Relaxed structures from a DFT study of pyridine adsorbed on Si(110), with one H on each top Si atom

They can include metastable forms and reference structures, such as a clean host or a free molecule. Learned potentials proposed many of the starting structures, and made any amorphous part.

A slab (C5H29NSi60), relaxed in r2SCAN+rVV10 with the first 24 atoms held:
95
Lattice="11.531 0 0 0 10.8715 0 0 0 31" pbc="T T F"
H 0 0.874 5
H 3.844 0.874 5
H 7.687 0.874 5
H 1.922 3.203 5
H 5.766 3.203 5
H 9.609 3.203 5
H 0 6.309 5
H 3.844 6.309 5
H 7.687 6.309 5
H 1.922 8.639 5
H 5.766 8.639 5
H 9.609 8.639 5
Si 0 0 6.214
Si 3.844 0 6.214
Si 7.687 0 6.214
Si 1.922 4.077 6.214
Si 5.766 4.077 6.214
Si 9.609 4.077 6.214
Si 0 5.436 6.214
Si 3.844 5.436 6.214
Si 7.687 5.436 6.214
Si 1.922 9.513 6.214
Si 5.766 9.513 6.214
Si 9.609 9.513 6.214
Si 0 1.358 8.129
Si 3.842 1.358 8.129
Si 7.687 1.359 8.13
Si 1.921 2.718 8.13
Si 5.764 2.716 8.127
Si 9.61 2.716 8.128
Si 0 6.795 8.13
Si 3.843 6.795 8.13
Si 7.687 6.798 8.122
Si 1.921 8.155 8.13
Si 5.764 8.155 8.129
Si 9.61 8.155 8.129
Si 3.841 0 10.049
Si 5.764 4.076 10.044
Si 9.609 4.075 10.046
Si 3.842 5.435 10.049
Si 7.687 5.433 10.032
Si 5.764 9.514 10.049
Si 9.61 9.513 10.049
Si 7.688 0.001 10.051
Si 11.53 0.002 10.051
Si 1.921 4.076 10.05
Si 11.53 5.435 10.05
Si 1.919 9.512 10.051
Si 7.687 6.786 11.946
Si 3.842 1.361 11.969
Si 7.689 1.364 11.97
Si 11.526 1.364 11.971
Si 1.919 2.72 11.973
Si 5.764 2.72 11.965
Si 9.607 2.731 11.976
Si 3.843 6.793 11.971
Si 11.528 6.788 11.975
Si 1.919 8.15 11.97
Si 5.768 8.149 11.964
Si 9.607 8.148 11.964
Si 1.918 4.087 13.886
Si 5.769 4.09 13.874
Si 9.602 4.09 13.898
Si 3.843 5.426 13.883
Si 7.685 5.438 13.864
Si 11.525 5.429 13.896
Si 1.92 9.521 13.878
Si 5.767 9.515 13.876
Si 9.606 9.516 13.876
Si 3.845 10.86 13.876
Si 7.686 10.861 13.878
Si 11.527 10.862 13.878
H 7.666 6.38 15.018
H 3.848 0.858 15.093
H 7.686 0.858 15.097
H 11.524 0.859 15.095
H 1.925 3.21 15.097
H 5.772 3.202 15.078
H 9.594 3.192 15.09
H 0.003 6.314 15.101
H 3.849 6.301 15.097
H 5.768 8.644 15.093
H 9.604 8.643 15.091
H 1.92 8.65 15.094
H 7.85 3.53 17.202
C 7.779 4.606 17.344
N 8.933 5.275 17.328
H 5.636 4.612 17.52
C 6.54 5.21 17.52
C 8.872 6.598 17.49
H 9.821 7.125 17.469
C 6.492 6.587 17.683
C 7.684 7.298 17.666
H 5.544 7.097 17.811
H 7.698 8.375 17.781

A slab (C5H29NSi60), relaxed in r2SCAN+rVV10 with the first 24 atoms held:
95
Lattice="11.531 0 0 0 10.8715 0 0 0 31" pbc="T T F"
H 0 0.874 5
H 3.844 0.874 5
H 7.687 0.874 5
H 1.922 3.203 5
H 5.766 3.203 5
H 9.609 3.203 5
H 0 6.309 5
H 3.844 6.309 5
H 7.687 6.309 5
H 1.922 8.639 5
H 5.766 8.639 5
H 9.609 8.639 5
Si 0 0 6.214
Si 3.844 0 6.214
Si 7.687 0 6.214
Si 1.922 4.077 6.214
Si 5.766 4.077 6.214
Si 9.609 4.077 6.214
Si 0 5.436 6.214
Si 3.844 5.436 6.214
Si 7.687 5.436 6.214
Si 1.922 9.513 6.214
Si 5.766 9.513 6.214
Si 9.609 9.513 6.214
Si -0.001 1.359 8.129
Si 3.842 1.36 8.127
Si 7.687 1.36 8.129
Si 1.92 2.718 8.129
Si 5.765 2.718 8.13
Si 9.609 2.719 8.129
Si -0.001 6.794 8.13
Si 3.842 6.794 8.129
Si 7.687 6.794 8.129
Si 1.921 8.153 8.129
Si 5.765 8.151 8.123
Si 9.608 8.153 8.13
Si 3.842 0 10.044
Si 7.687 0.001 10.048
Si 11.53 0 10.05
Si 3.841 5.434 10.048
Si 7.686 5.434 10.049
Si 1.921 9.513 10.048
Si 5.764 9.515 10.034
Si 9.608 9.513 10.049
Si 1.921 4.074 10.05
Si 5.763 4.075 10.051
Si 9.608 4.076 10.05
Si 0 5.436 10.05
Si 5.762 8.161 11.949
Si 3.842 1.343 11.973
Si 7.684 1.356 11.972
Si 11.53 1.357 11.972
Si 1.925 2.711 11.968
Si 5.76 2.711 11.97
Si 9.607 2.716 11.97
Si 0.001 6.798 11.969
Si 3.842 6.8 11.963
Si 7.682 6.799 11.965
Si 1.921 8.162 11.973
Si 9.607 8.154 11.97
Si 1.922 4.083 13.876
Si 5.762 4.086 13.877
Si 9.605 4.089 13.877
Si 0 5.427 13.877
Si 3.841 5.431 13.872
Si 7.682 5.432 13.877
Si 1.922 9.52 13.893
Si 5.761 9.508 13.868
Si 9.607 9.52 13.883
Si -0.001 10.862 13.885
Si 3.845 10.859 13.898
Si 7.679 10.853 13.881
H 5.777 8.572 15.029
H 3.851 0.9 15.078
H 7.675 0.857 15.095
H 11.524 0.867 15.096
H 1.926 3.216 15.094
H 5.761 3.219 15.097
H 9.603 3.219 15.094
H 0.003 6.297 15.093
H 3.841 6.304 15.086
H 7.679 6.303 15.094
H 1.905 8.629 15.092
H 9.605 8.644 15.097
H 5.384 0.476 17.223
H 3.174 7.883 17.215
N 4.187 9.673 17.2
C 4.145 8.35 17.359
C 5.369 10.27 17.369
C 5.254 7.577 17.683
C 6.535 9.591 17.701
H 5.158 6.503 17.788
H 7.465 10.131 17.823
C 6.475 8.212 17.859
H 7.364 7.645 18.108

A slab (C5H29NSi60), relaxed in r2SCAN+rVV10 with the first 24 atoms held:
95
Lattice="11.531 0 0 0 10.8715 0 0 0 31" pbc="T T F"
H 0 0.874 5
H 3.844 0.874 5
H 7.687 0.874 5
H 1.922 3.203 5
H 5.766 3.203 5
H 9.609 3.203 5
H 0 6.309 5
H 3.844 6.309 5
H 7.687 6.309 5
H 1.922 8.639 5
H 5.766 8.639 5
H 9.609 8.639 5
Si 0 0 6.214
Si 3.844 0 6.214
Si 7.687 0 6.214
Si 1.922 4.077 6.214
Si 5.766 4.077 6.214
Si 9.609 4.077 6.214
Si 0 5.436 6.214
Si 3.844 5.436 6.214
Si 7.687 5.436 6.214
Si 1.922 9.513 6.214
Si 5.766 9.513 6.214
Si 9.609 9.513 6.214
Si 0 1.359 8.129
Si 3.845 1.359 8.129
Si 7.687 1.359 8.129
Si 1.923 2.716 8.128
Si 5.766 2.718 8.129
Si 9.609 2.717 8.128
Si 0 6.797 8.122
Si 3.845 6.795 8.13
Si 7.688 6.795 8.13
Si 1.923 8.155 8.129
Si 5.766 8.154 8.13
Si 9.609 8.155 8.129
Si 3.845 0.002 10.049
Si 7.688 0.002 10.05
Si 1.923 4.076 10.045
Si 5.766 4.077 10.05
Si 9.61 4.075 10.047
Si 0 5.433 10.033
Si 3.844 5.435 10.049
Si 7.688 5.435 10.049
Si 1.923 9.515 10.048
Si 5.766 9.513 10.05
Si 9.609 9.514 10.048
Si 0 0.002 10.05
Si 0.001 6.787 11.947
Si 0.001 1.361 11.971
Si 3.843 1.362 11.969
Si 7.691 1.362 11.97
Si 1.922 2.723 11.969
Si 5.767 2.719 11.972
Si 9.611 2.724 11.973
Si 3.843 6.794 11.97
Si 7.689 6.794 11.97
Si 1.92 8.15 11.963
Si 5.766 8.152 11.969
Si 9.613 8.15 11.964
Si 1.916 4.088 13.883
Si 5.767 4.089 13.882
Si 9.617 4.09 13.888
Si 0.002 5.439 13.864
Si 3.841 5.427 13.882
Si 7.692 5.428 13.883
Si 1.92 9.516 13.875
Si 5.766 9.522 13.877
Si 9.613 9.517 13.876
Si 0.001 10.863 13.882
Si 3.842 10.861 13.877
Si 7.691 10.861 13.878
H 0.007 6.379 15.019
H 0.002 0.861 15.098
H 3.839 0.86 15.093
H 7.694 0.859 15.094
H 1.911 3.204 15.088
H 5.767 3.214 15.096
H 9.621 3.213 15.097
H 3.843 6.304 15.095
H 7.688 6.305 15.096
H 1.923 8.642 15.089
H 5.765 8.649 15.092
H 9.613 8.642 15.09
N 0 4.688 17.375
H 2.058 4.685 17.36
H 9.486 4.913 17.415
C 1.176 5.316 17.431
C 10.434 5.442 17.463
C 1.309 6.693 17.565
C 10.458 6.825 17.601
H 2.293 7.145 17.595
C 0.158 7.465 17.65
H 9.532 7.384 17.66
H 0.219 8.543 17.745

A slab (C5H29NSi60), relaxed in r2SCAN+rVV10 with the first 24 atoms held:
95
Lattice="11.531 0 0 0 10.8715 0 0 0 31" pbc="T T F"
H 0 0.874 5
H 3.844 0.874 5
H 7.687 0.874 5
H 1.922 3.203 5
H 5.766 3.203 5
H 9.609 3.203 5
H 0 6.309 5
H 3.844 6.309 5
H 7.687 6.309 5
H 1.922 8.639 5
H 5.766 8.639 5
H 9.609 8.639 5
Si 0 0 6.214
Si 3.844 0 6.214
Si 7.687 0 6.214
Si 1.922 4.077 6.214
Si 5.766 4.077 6.214
Si 9.609 4.077 6.214
Si 0 5.436 6.214
Si 3.844 5.436 6.214
Si 7.687 5.436 6.214
Si 1.922 9.513 6.214
Si 5.766 9.513 6.214
Si 9.609 9.513 6.214
Si -0.001 1.359 8.129
Si 3.842 1.361 8.127
Si 7.688 1.361 8.129
Si 1.921 2.718 8.129
Si 5.765 2.719 8.13
Si 9.609 2.719 8.129
Si -0.001 6.795 8.129
Si 3.843 6.795 8.129
Si 7.687 6.794 8.129
Si 1.921 8.154 8.13
Si 5.765 8.152 8.124
Si 9.608 8.154 8.13
Si 3.842 0.002 10.045
Si 7.686 0.002 10.047
Si 11.529 0.001 10.05
Si 1.92 4.077 10.049
Si 9.608 4.076 10.05
Si 3.842 5.435 10.048
Si 7.687 5.436 10.049
Si 11.53 5.436 10.049
Si 1.921 9.514 10.048
Si 5.764 9.516 10.035
Si 9.608 9.514 10.049
Si 5.765 4.076 10.05
Si 3.843 1.355 11.968
Si 7.684 1.355 11.973
Si 11.529 1.36 11.971
Si 1.922 2.716 11.969
Si 5.763 2.717 11.971
Si 9.605 2.717 11.97
Si 3.845 6.799 11.964
Si 7.682 6.799 11.965
Si 11.529 6.798 11.968
Si 1.922 8.156 11.969
Si 5.764 8.163 11.95
Si 9.606 8.156 11.971
Si 1.923 4.088 13.877
Si 5.763 4.085 13.882
Si 9.604 4.089 13.878
Si 3.844 5.433 13.875
Si 7.682 5.433 13.878
Si 11.529 5.428 13.877
Si 1.923 9.524 13.88
Si 5.762 9.513 13.867
Si 9.603 9.523 13.883
Si 3.847 10.864 13.883
Si 7.678 10.861 13.887
Si 11.528 10.862 13.881
H 5.762 8.579 15.028
H 3.85 0.879 15.085
H 7.675 0.869 15.095
H 11.53 0.865 15.095
H 1.924 3.218 15.093
H 5.761 3.216 15.099
H 9.604 3.219 15.095
H 0 6.301 15.092
H 3.842 6.308 15.089
H 7.681 6.307 15.093
H 1.919 8.646 15.093
H 9.607 8.646 15.096
H 3.496 10.189 17.256
C 4.412 9.618 17.383
N 5.546 10.322 17.365
H 3.41 7.724 17.54
C 4.363 8.239 17.544
C 6.685 9.644 17.52
H 7.597 10.234 17.504
C 5.557 7.548 17.699
C 6.745 8.266 17.691
H 5.561 6.47 17.819
H 7.701 7.771 17.806
